Relaxed structures from a DFT study of an O vacancy holding one H in amorphous In-Ga-Zn oxide (In:Ga:Zn = 3:1:2)

They can include metastable forms and reference structures, such as a clean host or a free molecule. Learned potentials proposed many of the starting structures, and made any amorphous part.

A periodic cell (Ga12HIn36O95Zn24, charge -1), relaxed in HSE06:
168
Lattice="12.8884 0 0 0 12.8884 0 0 0 12.8884" pbc="T T T"
In 10.52 2.144 0.048
In 9.191 5.337 0.04
Zn 3.502 1.153 0.118
O 3.325 5.788 0.127
O 10.642 7.115 0.143
O 9.157 0.194 0.275
In 0.591 12.322 0.25
O 4.417 2.847 0.526
In 6.56 3.015 0.589
O 12.798 10.125 0.621
O 8.621 2.665 0.869
O 0.471 7.339 1.045
O 4.793 10.425 1.127
O 1.966 1.083 1.248
O 0.278 4.596 1.381
O 7.977 7.601 1.385
In 6.386 9.078 1.424
Zn 11.142 10.865 1.374
Ga 5.676 12.2 1.42
In 0.331 2.479 1.584
O 7.395 11.383 1.572
Zn 6.507 6.027 1.654
O 5.031 7.38 1.673
In 1.409 9.146 1.685
Ga 8.423 1.061 1.79
In 11.785 6.179 1.888
O 6.575 1.075 2.004
O 12.323 12.534 1.993
O 9.836 5.301 2.062
O 11.165 2.328 2.216
O 2.165 11.073 2.171
O 6.054 4.213 2.295
Zn 4.215 3.597 2.402
Zn 2.95 0.883 2.947
O 3.041 5.015 2.87
O 4.607 12.424 2.95
O 10.35 10.862 3.118
In 9.035 7.023 3.222
O 11.031 7.64 3.21
O 2.739 8.576 3.22
In 3.972 10.391 3.196
O 9.141 0.39 3.313
Zn 11.09 0.618 3.404
O 6.062 9.685 3.376
O 1.074 2.546 3.509
In 8.327 11.014 3.466
In 0.697 11.768 3.539
In 10.316 3.809 3.643
In 3.75 6.783 3.55
O 8.366 3.173 3.697
O 7.085 6.402 3.665
O 0.15 9.746 3.669
O 4.185 2.177 3.808
In 1.263 4.62 3.834
O 12.101 5.003 3.847
In 5.816 0.805 4.047
In 6.872 4.349 4.284
O 8.705 8.98 4.252
In 11.004 9.428 4.426
O 2.193 0.042 4.504
O 1.658 6.573 4.716
Zn 8.539 1.579 4.833
In 6.66 8.313 4.77
O 7.218 12.139 4.759
O 12.371 0.081 4.874
Zn 11.527 6.476 4.944
O 9.721 5.735 4.969
In 1.315 8.699 5.035
O 10.351 2.157 5.195
O 5.079 4.607 5.205
O 4.707 7.431 5.271
O 3.624 10.321 5.259
In 0.943 1.739 5.405
Zn 3.776 3.215 5.514
O 6.728 1.909 5.571
O 1.966 3.906 5.745
O 12.033 8.086 5.791
O 1.105 10.572 6.293
In 2.969 11.978 6.281
O 7.148 7.153 6.395
O 6.446 9.717 6.428
Ga 6.67 11.511 6.409
Zn 4.103 8.885 6.451
O 10.851 10.502 6.456
O 5.183 12.626 6.516
Zn 8.796 6.123 6.582
In 2.077 5.953 6.668
O 12.556 2.798 6.778
O 7.495 4.581 6.762
In 5.656 5.753 6.825
In 12.572 12.022 6.829
Ga 10.849 2.146 6.938
O 2.167 8.122 6.908
O 1.475 0.512 7.016
Ga 5.687 1.459 7.059
O 3.999 2.111 7.137
Zn 10.91 8.641 7.34
Zn 9.758 11.686 7.515
O 11.07 0.431 7.714
O 3.809 5.643 7.734
O 7.886 11.961 7.722
O 9.273 7.607 7.929
O 0.556 5.502 7.995
In 7.07 8.444 8.007
O 9.685 3.004 8.058
In 0.989 9.422 8.091
Ga 7.916 3.524 8.17
Ga 0.426 3.688 8.184
O 4.618 8.987 8.357
O 3.153 11.819 8.42
O 6.595 2.232 8.498
In 2.761 1.181 8.651
O 12.208 8.406 8.775
O 12.841 11.178 8.826
O 6.196 6.621 8.878
O 2.036 3.216 9.03
Zn 4.335 7.224 9.152
Ga 3.785 10.35 9.295
Zn 3.183 4.731 9.421
Zn 12.573 6.529 9.41
O 10.097 11.412 9.525
O 12.205 3.199 9.6
O 10.782 5.804 9.576
Zn 8.11 11.235 9.579
Ga 9.617 7.168 9.735
O 7.467 9.449 9.671
O 0.992 0.799 9.841
O 8.082 4.34 9.809
O 2.141 9.613 9.835
In 11.409 0.281 9.855
In 10.227 3.814 10.027
O 4.436 1.115 10.054
Ga 5.665 2.486 10.137
O 3.006 6.491 10.217
Zn 1.26 11.773 10.271
H 9.943 8.601 10.375
In 11.574 10.147 10.383
O 4.947 4.18 10.462
O 10.072 1.625 10.789
In 6.65 5.715 10.763
O 4.766 10.661 10.809
In 0.735 2.504 10.938
Zn 2.078 7.999 10.937
Zn 6.121 9.214 11.013
Zn 5.454 12.542 10.994
O 0.468 6.834 11.228
O 8.496 6.765 11.222
O 7.478 12.15 11.191
Zn 8.323 1.035 11.389
O 12.258 12.007 11.362
O 6.756 2.112 11.546
O 5.471 7.463 11.595
O 1.909 3.774 11.923
O 2.231 11.94 11.957
O 10.519 4.066 12.088
Zn 3.825 4.162 12.125
In 12.237 8.341 12.303
O 7.305 9.656 12.501
Zn 3.552 10.669 12.525
O 12.57 1.7 12.621
In 8.993 8.388 12.563
O 2.827 8.704 12.709
O 7.091 5.041 12.792
In 1.296 5.612 12.762
Ga 8.313 11.363 12.767
O 4.912 12.83 12.801
Ga 4.149 7.374 12.88
O 9.837 10.296 12.886

A periodic cell (Ga12HIn36O95Zn24, charge +1), relaxed in r2SCAN:
168
Lattice="12.8884 0 0 0 12.8884 0 0 0 12.8884" pbc="T T T"
In 10.563 1.966 0.044
O 3.367 5.825 0.074
Ga 4.176 7.424 0.061
Zn 3.55 1.212 0.172
In 9.216 5 0.217
O 10.543 6.963 0.2
In 0.693 12.341 0.285
O 9.084 0.331 0.35
O 4.411 2.924 0.51
In 6.525 3.052 0.521
O 12.698 9.942 0.491
O 8.637 2.847 0.779
O 0.431 7.259 1.069
O 4.811 10.485 1.086
O 1.994 1.08 1.228
Zn 11.197 10.815 1.406
Ga 5.716 12.289 1.431
O 0.314 4.568 1.464
O 7.96 7.637 1.467
In 6.415 9.16 1.462
In 0.333 2.468 1.576
O 7.39 11.371 1.605
Zn 6.55 6.063 1.718
O 5.072 7.41 1.718
In 1.36 9.093 1.652
O 6.586 1.145 2.041
Ga 8.438 1.405 1.982
In 11.781 6.103 1.98
O 12.337 12.453 1.961
O 2.09 11.063 2.051
O 11.162 2.268 2.222
O 9.839 5.222 2.196
O 6.111 4.231 2.272
Zn 4.257 3.641 2.415
O 3.041 5.042 2.783
O 4.59 12.451 2.934
Zn 2.911 0.991 2.962
O 2.786 8.561 3.132
In 3.947 10.415 3.115
O 10.431 10.823 3.143
O 9.205 0.331 3.253
In 9.043 7.009 3.273
O 11.046 7.601 3.265
Zn 11.123 0.533 3.353
O 6.04 9.767 3.418
O 1.155 2.502 3.477
O 8.368 2.925 3.539
In 8.403 11.087 3.472
In 3.807 6.759 3.566
In 0.705 11.72 3.552
O 7.113 6.35 3.748
O 0.185 9.678 3.65
O 4.173 2.23 3.821
In 10.318 3.735 3.75
In 1.299 4.609 3.807
O 12.127 4.943 3.929
In 5.756 0.816 4.102
In 6.915 4.203 4.294
O 8.716 9.011 4.276
O 2.208 0.018 4.467
In 11.041 9.383 4.484
O 1.716 6.589 4.699
In 6.684 8.37 4.77
O 7.367 12.28 4.822
O 12.365 0.065 4.852
Zn 8.519 1.36 4.873
O 9.752 5.645 4.982
Zn 11.569 6.428 5.014
In 1.502 8.754 4.998
O 5.051 4.653 5.095
O 10.251 2.133 5.247
O 3.498 10.248 5.189
O 4.733 7.465 5.306
In 0.95 1.725 5.385
O 6.726 2.049 5.535
Zn 3.773 3.269 5.537
O 1.945 3.891 5.752
O 11.997 8.04 5.886
O 1.082 10.588 6.244
In 2.976 11.976 6.23
O 5.191 12.744 6.338
O 7.182 7.257 6.433
O 6.361 9.805 6.437
Ga 6.679 11.588 6.408
Zn 8.783 6.18 6.496
Zn 4.19 8.964 6.462
O 10.802 10.447 6.548
O 7.493 4.616 6.622
O 12.531 2.771 6.724
In 5.643 5.828 6.711
In 2.055 5.963 6.665
In 12.549 12.01 6.827
O 2.182 8.132 6.942
O 1.484 0.506 7.01
Ga 5.705 1.578 7.031
Ga 10.829 2.123 6.955
O 4.006 2.172 7.168
Zn 10.834 8.582 7.371
Zn 9.736 11.673 7.587
O 11.055 0.408 7.695
O 3.821 5.604 7.681
O 7.861 12.085 7.73
O 0.585 5.381 8.012
O 9.318 7.472 7.989
O 9.681 2.991 8.096
Ga 0.483 3.558 8.14
Ga 7.965 3.647 8.084
In 7.01 8.509 8.066
In 1.007 9.469 8.065
O 3.256 11.796 8.344
O 4.635 8.986 8.374
O 6.63 2.389 8.468
In 2.793 1.097 8.647
O 12.296 8.191 8.749
O 12.8 11.14 8.812
O 6.157 6.655 8.861
O 2.071 3.136 9.066
Zn 4.267 7.201 9.067
Ga 3.794 10.348 9.312
Zn 3.208 4.687 9.353
O 12.26 2.917 9.531
Zn 12.701 6.295 9.494
Ga 9.327 6.434 9.528
O 8.27 4.761 9.584
H 12.007 8.62 9.58
Zn 8.002 11.41 9.583
O 9.998 11.576 9.623
O 10.923 5.622 9.679
O 7.489 9.585 9.665
In 11.557 0.32 9.798
O 2.133 9.617 9.849
O 1.019 0.676 9.866
O 4.488 1.121 10.025
Ga 5.664 2.534 10.093
In 10.358 3.627 10.068
O 2.929 6.46 10.115
Zn 1.169 11.613 10.308
O 4.958 4.235 10.431
O 10.091 1.562 10.784
In 6.583 5.869 10.802
O 4.766 10.675 10.829
In 0.844 2.427 10.945
Zn 2.141 7.979 10.949
In 11.069 10.355 10.929
O 8.456 7.03 11.02
Zn 6.173 9.279 11.032
Zn 5.41 12.544 10.997
O 0.487 6.847 11.249
O 7.427 12.213 11.259
Zn 8.312 1.067 11.403
O 6.867 2.31 11.44
O 12.224 12.012 11.437
O 5.452 7.558 11.618
O 2.236 11.871 11.914
O 1.911 3.781 11.955
O 10.662 3.951 12.126
Zn 3.826 4.202 12.065
In 12.119 8.146 12.318
O 7.358 9.685 12.519
Zn 3.536 10.632 12.531
O 12.641 1.619 12.619
In 8.95 8.304 12.607
O 2.805 8.696 12.723
O 4.999 0.081 12.804
O 7.134 5.132 12.751
In 1.331 5.601 12.843
O 9.858 10.375 12.828
Ga 8.296 11.453 12.823

A periodic cell (Ga12HIn36O95Zn24, charge +1), relaxed in HSE06:
168
Lattice="12.8884 0 0 0 12.8884 0 0 0 12.8884" pbc="T T T"
In 10.581 1.971 0.046
Ga 4.159 7.413 0.05
O 3.334 5.826 0.095
Zn 3.566 1.243 0.197
In 9.232 4.987 0.231
O 10.526 6.962 0.186
O 9.104 0.307 0.348
In 0.677 12.398 0.277
O 4.438 2.941 0.519
In 6.546 3.065 0.529
O 12.676 9.907 0.495
O 8.645 2.815 0.799
O 0.427 7.255 1.054
O 4.805 10.481 1.095
O 1.999 1.104 1.251
O 0.294 4.572 1.415
Zn 11.194 10.8 1.401
Ga 5.703 12.268 1.441
O 7.953 7.643 1.466
In 6.395 9.147 1.463
In 0.345 2.495 1.592
In 1.349 9.096 1.637
O 7.389 11.369 1.609
Zn 6.552 6.076 1.711
O 5.056 7.402 1.704
Ga 8.438 1.324 1.931
O 6.591 1.129 2.044
In 11.795 6.11 1.978
O 12.342 12.439 1.954
O 2.089 11.047 2.066
O 11.178 2.27 2.211
O 9.86 5.234 2.189
O 6.124 4.245 2.264
Zn 4.277 3.647 2.439
O 3.052 5.037 2.845
O 4.596 12.44 2.95
Zn 2.933 0.964 2.979
O 2.755 8.566 3.126
In 3.933 10.408 3.119
O 10.42 10.824 3.139
O 11.041 7.614 3.243
O 9.197 0.355 3.277
Zn 11.126 0.545 3.348
In 9.05 7.021 3.261
O 5.991 9.711 3.407
O 1.132 2.527 3.504
In 3.778 6.792 3.548
In 8.408 11.082 3.468
In 0.703 11.718 3.541
O 8.38 2.994 3.573
In 10.329 3.756 3.742
O 7.129 6.365 3.742
O 0.179 9.693 3.666
O 4.192 2.212 3.825
In 1.311 4.614 3.858
O 12.143 4.958 3.905
In 5.777 0.802 4.103
In 6.93 4.246 4.279
O 8.699 9.015 4.255
O 2.192 0.006 4.469
In 11.04 9.391 4.472
O 1.702 6.604 4.716
O 12.369 0.058 4.848
In 6.68 8.358 4.766
O 7.321 12.219 4.785
Zn 8.539 1.44 4.859
O 9.755 5.668 4.968
Zn 11.564 6.441 4.992
In 1.486 8.764 5.002
O 5.102 4.608 5.135
O 10.289 2.166 5.248
O 3.477 10.249 5.186
O 4.725 7.443 5.285
In 0.937 1.706 5.381
O 6.748 1.989 5.552
Zn 3.787 3.251 5.551
O 1.97 3.911 5.775
O 11.975 8.055 5.866
In 2.971 11.971 6.231
O 1.077 10.592 6.257
O 7.166 7.252 6.433
Zn 4.184 8.95 6.441
O 6.35 9.782 6.43
Ga 6.673 11.563 6.392
O 5.193 12.719 6.36
Zn 8.779 6.177 6.492
O 10.804 10.459 6.534
O 12.556 2.764 6.736
O 7.508 4.618 6.654
In 5.655 5.813 6.72
In 2.072 5.986 6.669
In 12.551 12.012 6.822
O 2.163 8.148 6.936
O 1.496 0.507 7.001
Ga 5.724 1.546 7.044
Ga 10.848 2.137 6.96
O 4.03 2.147 7.176
Zn 10.828 8.592 7.361
Zn 9.742 11.681 7.581
O 11.067 0.416 7.697
O 3.831 5.627 7.679
O 7.861 12.051 7.712
O 0.61 5.396 8.008
O 9.32 7.466 7.982
O 9.693 2.988 8.107
Ga 0.514 3.574 8.133
Ga 7.973 3.641 8.103
In 6.983 8.501 8.059
In 1.003 9.486 8.066
O 3.247 11.8 8.342
O 4.617 8.989 8.365
O 6.641 2.38 8.48
In 2.798 1.101 8.642
O 12.294 8.212 8.739
O 12.801 11.162 8.802
O 6.16 6.654 8.868
O 2.091 3.135 9.053
Zn 4.27 7.201 9.065
Ga 3.788 10.352 9.304
Zn 3.226 4.691 9.354
O 12.288 2.988 9.537
Zn 12.681 6.302 9.473
Ga 9.317 6.439 9.523
O 8.277 4.759 9.595
H 12.007 8.627 9.571
O 7.45 9.58 9.646
Zn 8.005 11.39 9.574
O 10.004 11.553 9.624
O 10.909 5.632 9.689
In 11.544 0.284 9.794
O 2.127 9.623 9.836
O 1.013 0.695 9.864
O 4.495 1.124 10.024
Ga 5.674 2.53 10.105
In 10.377 3.633 10.063
O 2.947 6.461 10.135
Zn 1.162 11.627 10.309
O 4.974 4.231 10.448
O 10.12 1.557 10.787
In 6.594 5.875 10.804
O 4.75 10.676 10.825
In 0.838 2.437 10.934
Zn 2.13 7.985 10.939
O 8.44 7.059 10.998
Zn 6.158 9.275 11.035
In 11.065 10.351 10.953
Zn 5.404 12.546 11.015
O 0.476 6.854 11.239
O 7.436 12.206 11.257
Zn 8.328 1.061 11.404
O 12.212 12.014 11.44
O 6.866 2.288 11.46
O 5.451 7.54 11.627
O 1.912 3.784 11.927
O 2.201 11.866 11.936
O 10.635 3.934 12.117
Zn 3.824 4.213 12.081
In 12.103 8.131 12.314
O 7.341 9.672 12.531
Zn 3.523 10.637 12.536
O 12.658 1.634 12.632
In 8.931 8.291 12.605
O 7.171 5.127 12.743
O 2.802 8.694 12.717
O 4.973 0.061 12.822
In 1.311 5.597 12.81
O 9.837 10.356 12.821
Ga 8.279 11.429 12.817

A periodic cell (Ga12HIn36O95Zn24, charge +1), relaxed in r2SCAN:
168
Lattice="12.8884 0 0 0 12.8884 0 0 0 12.8884" pbc="T T T"
In 10.514 1.986 0.03
O 9.983 10.642 0.017
O 3.353 5.834 0.082
Ga 4.17 7.432 0.085
Zn 3.507 1.208 0.169
In 9.185 5.008 0.213
O 10.559 6.968 0.195
In 0.538 12.289 0.161
O 9.018 0.416 0.333
O 4.388 2.911 0.495
In 6.502 3.061 0.516
O 12.729 9.965 0.578
O 8.611 2.902 0.802
O 0.434 7.263 1.088
O 4.83 10.457 1.088
O 1.951 1.036 1.21
O 0.284 4.523 1.449
O 7.973 7.633 1.411
In 6.447 9.151 1.422
Ga 5.688 12.282 1.403
In 0.288 2.397 1.579
Zn 11.3 10.752 1.617
O 7.375 11.408 1.577
Zn 6.523 6.072 1.705
In 1.41 9.085 1.679
O 5.052 7.429 1.755
O 6.562 1.176 1.989
Ga 8.421 1.446 1.993
In 11.776 6.094 1.969
O 12.372 12.468 1.991
O 2.167 11.025 2.127
O 11.113 2.237 2.218
O 9.832 5.219 2.187
O 6.081 4.24 2.266
Zn 4.224 3.653 2.38
O 3.009 5.047 2.763
O 4.597 12.462 2.92
Zn 2.878 0.975 2.95
In 9.038 7.005 3.244
In 3.988 10.411 3.177
O 10.361 10.884 3.231
O 9.146 0.341 3.261
O 11.043 7.602 3.263
O 2.752 8.574 3.26
Zn 11.079 0.475 3.382
O 6.134 9.788 3.393
O 1.121 2.46 3.475
In 8.303 11.081 3.489
O 8.332 2.924 3.564
In 3.775 6.748 3.581
In 0.764 11.742 3.558
In 10.299 3.71 3.744
O 7.109 6.359 3.72
O 0.111 9.728 3.659
O 4.145 2.24 3.78
In 1.268 4.566 3.765
O 12.1 4.91 3.911
In 5.763 0.878 4.022
In 6.892 4.235 4.283
O 8.728 8.98 4.267
O 2.235 0.045 4.52
In 10.971 9.384 4.512
O 1.649 6.525 4.683
In 6.683 8.372 4.783
O 7.281 12.31 4.831
O 12.376 0.049 4.868
Zn 8.484 1.359 4.903
O 9.738 5.629 4.966
Zn 11.548 6.399 4.991
In 1.282 8.64 5.006
O 5.017 4.668 5.077
O 10.237 2.097 5.257
O 4.736 7.464 5.288
O 3.722 10.382 5.263
In 0.945 1.725 5.413
O 6.661 2.026 5.545
Zn 3.767 3.253 5.503
O 1.93 3.859 5.721
O 12.048 8.007 5.85
O 1.134 10.539 6.292
In 2.996 11.988 6.311
O 7.153 7.21 6.422
Zn 4.06 8.904 6.416
O 6.565 9.802 6.431
Zn 8.761 6.155 6.472
O 10.855 10.414 6.523
Ga 6.683 11.599 6.457
O 7.467 4.586 6.596
In 2.03 5.896 6.641
O 5.174 12.682 6.603
O 12.521 2.785 6.749
In 5.62 5.809 6.717
In 12.569 11.968 6.821
O 2.185 8.075 6.883
O 1.468 0.488 7.048
Ga 10.835 2.08 6.966
Ga 5.669 1.55 7.063
O 3.969 2.174 7.143
Zn 10.903 8.517 7.396
Zn 9.734 11.645 7.494
O 11.089 0.368 7.712
O 3.795 5.609 7.685
O 7.906 12.122 7.739
O 9.301 7.463 7.949
O 0.565 5.453 8.041
In 7.041 8.494 8.047
O 9.657 2.95 8.08
Ga 7.947 3.621 8.06
In 1.012 9.355 8.077
Ga 0.418 3.634 8.173
O 4.652 9.005 8.293
O 6.596 2.395 8.472
O 3.086 11.79 8.517
In 2.752 1.178 8.652
O 12.221 8.366 8.832
O 6.141 6.664 8.869
O 12.85 11.121 8.878
Zn 4.251 7.232 9.012
O 2.029 3.176 9.07
Ga 3.838 10.308 9.313
Zn 3.17 4.723 9.382
Ga 9.298 6.412 9.482
Zn 12.597 6.492 9.46
O 10.071 11.358 9.476
O 12.237 2.985 9.552
O 8.248 4.741 9.552
O 10.899 5.62 9.618
Zn 8.087 11.354 9.574
O 7.481 9.56 9.667
O 2.188 9.536 9.822
In 11.507 0.196 9.853
O 0.933 0.682 9.909
O 4.453 1.141 10.018
In 10.323 3.628 10.039
Ga 5.632 2.554 10.091
Zn 1.459 11.664 10.111
O 3.015 6.485 10.169
In 11.489 10.018 10.253
O 4.937 4.25 10.436
O 10.074 1.535 10.75
In 6.546 5.886 10.806
O 4.787 10.669 10.837
In 0.781 2.455 10.958
O 8.447 6.992 10.993
Zn 2.123 7.958 10.985
Zn 5.414 12.558 10.968
Zn 6.217 9.306 11.07
O 7.444 12.218 11.213
Zn 8.283 1.095 11.347
O 0.483 6.845 11.263
O 6.827 2.302 11.441
O 11.936 11.832 11.506
O 5.52 7.606 11.723
O 2.168 11.815 11.898
O 1.895 3.771 11.963
O 10.612 3.951 12.095
Zn 3.805 4.21 12.069
In 12.128 8.209 12.322
H 10.652 11.148 12.336
In 8.999 8.272 12.533
O 7.517 9.726 12.512
O 12.58 1.567 12.598
Zn 3.527 10.657 12.556
O 7.101 5.137 12.743
O 4.928 0.034 12.776
In 1.307 5.594 12.847
O 2.802 8.704 12.756
Ga 8.301 11.539 12.822

A periodic cell (Ga12HIn36O95Zn24, charge +1), relaxed in HSE06:
168
Lattice="12.8884 0 0 0 12.8884 0 0 0 12.8884" pbc="T T T"
In 10.532 1.978 0.032
O 9.976 10.643 0.007
O 3.317 5.837 0.1
Ga 4.153 7.422 0.071
Zn 3.519 1.23 0.193
In 9.192 4.968 0.237
O 10.543 6.983 0.18
In 0.518 12.308 0.154
O 9.039 0.405 0.344
O 4.407 2.928 0.504
In 6.513 3.065 0.521
O 12.722 9.955 0.584
O 8.614 2.881 0.818
O 0.423 7.268 1.074
O 4.825 10.457 1.088
O 1.96 1.064 1.236
O 0.272 4.531 1.415
O 7.953 7.632 1.416
In 6.423 9.141 1.422
Ga 5.678 12.261 1.407
In 0.302 2.42 1.591
Zn 11.291 10.757 1.607
O 7.374 11.406 1.58
Zn 6.521 6.084 1.696
O 5.033 7.422 1.738
In 1.402 9.091 1.665
O 6.573 1.171 1.993
Ga 8.427 1.404 1.973
In 11.784 6.107 1.962
O 12.377 12.46 1.988
O 2.165 11.013 2.146
O 11.125 2.24 2.211
O 9.849 5.234 2.18
O 6.096 4.252 2.255
Zn 4.244 3.658 2.405
O 3.024 5.042 2.826
O 4.604 12.456 2.926
Zn 2.901 0.951 2.967
In 9.041 7.019 3.233
O 11.032 7.617 3.241
In 3.977 10.411 3.184
O 10.342 10.885 3.22
O 9.139 0.368 3.299
O 2.717 8.58 3.255
Zn 11.084 0.489 3.382
O 6.084 9.738 3.381
O 1.092 2.485 3.5
In 8.3 11.076 3.485
O 8.346 2.979 3.586
In 3.745 6.785 3.558
In 0.76 11.741 3.554
In 10.313 3.729 3.735
O 7.123 6.371 3.715
O 0.1 9.747 3.68
O 4.168 2.222 3.784
In 1.275 4.57 3.805
O 12.11 4.926 3.885
In 5.79 0.868 4.01
O 8.709 8.987 4.249
In 6.912 4.277 4.262
O 2.219 0.035 4.523
In 10.963 9.398 4.5
O 1.625 6.535 4.697
In 6.675 8.361 4.779
O 7.221 12.241 4.793
O 12.381 0.047 4.871
Zn 8.506 1.435 4.906
O 9.737 5.648 4.948
Zn 11.54 6.413 4.964
In 1.252 8.643 5.012
O 5.076 4.617 5.117
O 10.269 2.141 5.265
O 4.725 7.443 5.264
O 3.703 10.387 5.261
In 0.939 1.711 5.414
Zn 3.784 3.234 5.515
O 6.688 1.952 5.564
O 1.954 3.872 5.734
O 12.028 8.022 5.824
O 1.129 10.543 6.309
In 2.993 11.985 6.315
O 7.136 7.202 6.419
Zn 4.054 8.892 6.396
O 6.543 9.773 6.425
Ga 6.674 11.57 6.443
Zn 8.756 6.151 6.466
O 10.86 10.424 6.504
O 7.487 4.583 6.623
In 2.041 5.912 6.642
In 5.633 5.789 6.725
O 5.175 12.645 6.655
O 12.549 2.776 6.767
In 12.574 11.969 6.82
O 2.167 8.086 6.871
O 1.484 0.489 7.041
Ga 10.857 2.092 6.975
Ga 5.69 1.509 7.08
O 3.995 2.145 7.147
Zn 10.902 8.525 7.384
Zn 9.748 11.65 7.492
O 11.105 0.374 7.714
O 3.803 5.625 7.676
O 7.91 12.085 7.713
O 9.303 7.452 7.937
O 0.586 5.459 8.037
In 7.018 8.482 8.039
O 9.673 2.945 8.095
Ga 7.96 3.612 8.077
In 1.013 9.367 8.078
Ga 0.446 3.643 8.176
O 4.629 9.004 8.286
O 6.608 2.386 8.482
O 3.075 11.794 8.524
In 2.763 1.183 8.647
O 12.227 8.377 8.809
O 6.141 6.657 8.87
O 12.843 11.129 8.882
Zn 4.251 7.229 9.007
O 2.051 3.174 9.058
Ga 3.831 10.31 9.307
Zn 3.189 4.727 9.379
Zn 12.585 6.5 9.446
Ga 9.291 6.412 9.472
O 10.078 11.346 9.473
O 12.263 3.04 9.567
O 8.258 4.737 9.561
O 10.889 5.63 9.634
O 7.437 9.565 9.641
Zn 8.091 11.339 9.562
O 2.184 9.537 9.811
In 11.497 0.176 9.851
O 0.933 0.702 9.902
O 4.463 1.143 10.015
In 10.343 3.635 10.04
Ga 5.644 2.551 10.101
Zn 1.46 11.684 10.108
O 3.029 6.485 10.182
In 11.502 10.019 10.256
O 4.951 4.246 10.453
O 10.095 1.532 10.757
In 6.554 5.889 10.802
O 4.774 10.669 10.832
In 0.779 2.454 10.956
O 8.419 7.029 10.951
Zn 2.113 7.96 10.974
Zn 5.41 12.557 10.983
Zn 6.21 9.302 11.072
O 7.46 12.209 11.216
O 0.472 6.855 11.26
Zn 8.296 1.09 11.356
O 6.828 2.288 11.457
O 11.936 11.846 11.505
O 5.517 7.59 11.726
O 1.89 3.781 11.935
O 2.14 11.815 11.913
O 10.591 3.931 12.095
Zn 3.797 4.221 12.084
In 12.112 8.216 12.317
H 10.639 11.142 12.328
In 8.96 8.232 12.534
O 7.511 9.709 12.526
O 12.596 1.582 12.614
Zn 3.513 10.655 12.551
O 7.134 5.133 12.73
O 4.921 0.032 12.79
In 1.282 5.595 12.817
O 2.797 8.702 12.752
Ga 8.297 11.524 12.822
